Relaxed structures: Im-3m Na(100) on P21/m ZrTe3(001)

4 cells of Na(100) on 3 of ZrTe3(001), with [01-1] along [100]; the film is strained by +0.7% and +0.0% in the plane and +0.1% along its normal. The learned potential PET-MAD placed the film on the substrate, for up to three pairs of terminations. DFT then relaxed up to 6 Å on each side of the interface, with the rest of the substrate held and the rest of the film rigid, and the same atoms of each slab alone.

The interface (Na24Te36Zr12), relaxed in r2SCAN+rVV10:
72
Lattice="0 5.9159 0 -11.915 0 0 0 0 43.2" pbc="T T F"
Te -10.919 0.997 6.863
Te -6.947 0.997 6.863
Te -2.975 0.997 6.863
Te -10.923 3.787 6.912
Te -6.951 3.787 6.912
Te -2.98 3.787 6.912
Zr -8.935 2.375 8.58
Zr -4.963 2.375 8.58
Zr -0.992 2.375 8.58
Te -8.936 5.337 9.725
Te -4.964 5.337 9.725
Te -0.993 5.337 9.725
Te -10.922 2.366 10.783
Te -6.95 2.366 10.783
Te -2.979 2.366 10.783
Zr -10.922 5.329 11.92
Zr -6.95 5.329 11.92
Zr -2.979 5.329 11.92
Te -8.936 3.914 13.586
Te -4.965 3.914 13.586
Te -0.993 3.914 13.586
Te -8.936 0.789 13.659
Te -4.965 0.789 13.659
Te -0.993 0.789 13.659
Te -10.922 2.373 16.96
Te -6.95 2.373 16.96
Te -2.979 2.373 16.96
Te -10.922 5.163 17.033
Te -6.95 5.163 17.033
Te -2.979 5.163 17.033
Zr -8.936 3.748 18.699
Zr -4.965 3.748 18.699
Zr -0.993 3.748 18.699
Te -8.936 0.791 19.851
Te -4.957 0.791 19.855
Te -1 0.791 19.854
Te -10.925 3.745 20.878
Te -6.948 3.745 20.878
Te -2.979 3.745 20.887
Zr -10.93 0.791 22.025
Zr -6.944 0.791 22.025
Zr -2.979 0.791 22.058
Te -8.937 2.265 23.685
Te -4.974 2.263 23.716
Te -0.985 2.263 23.716
Te -8.937 5.229 23.684
Te -4.973 5.232 23.713
Te -0.986 5.232 23.713
Na -2.98 3.746 25.539
Na -11.038 0.785 25.71
Na -6.838 0.785 25.71
Na -8.94 3.744 26.392
Na -2.988 0.786 27.407
Na -5.803 3.742 27.922
Na -0.166 3.741 27.919
Na -8.942 0.783 28.529
Na -5.758 0.783 30.009
Na -0.215 0.783 30.007
Na -2.985 3.742 29.996
Na -8.945 3.74 30.184
Na -8.944 0.783 32.423
Na -2.987 0.783 32.423
Na -5.966 3.74 32.423
Na -0.008 3.74 32.423
Na -5.974 0.772 34.5
Na -0.016 0.772 34.5
Na -8.953 3.73 34.5
Na -2.995 3.73 34.5
Na -8.951 0.775 36.606
Na -2.994 0.775 36.606
Na -5.973 3.733 36.606
Na -0.015 3.733 36.606

The strained slab of Im-3m Na(100) alone (Na24), relaxed in r2SCAN+rVV10:
24
Lattice="0 5.9159 0 -11.915 0 0 0 0 24" pbc="T T F"
Na -5.969 0.782 6.521
Na -0.007 0.782 6.52
Na -8.942 3.74 6.525
Na -2.987 3.74 6.517
Na -8.947 0.781 8.71
Na -2.988 0.782 8.696
Na -5.967 3.739 8.706
Na -0.011 3.741 8.705
Na -8.948 3.739 10.848
Na -2.989 3.739 10.848
Na -5.966 0.781 10.851
Na -0.011 0.782 10.851
Na -8.947 0.781 13.049
Na -2.989 0.781 13.049
Na -5.968 3.739 13.049
Na -0.01 3.739 13.049
Na -5.976 0.77 15.126
Na -0.019 0.77 15.126
Na -8.955 3.728 15.126
Na -2.998 3.728 15.126
Na -8.954 0.773 17.232
Na -2.996 0.773 17.232
Na -5.975 3.732 17.232
Na -0.017 3.732 17.232
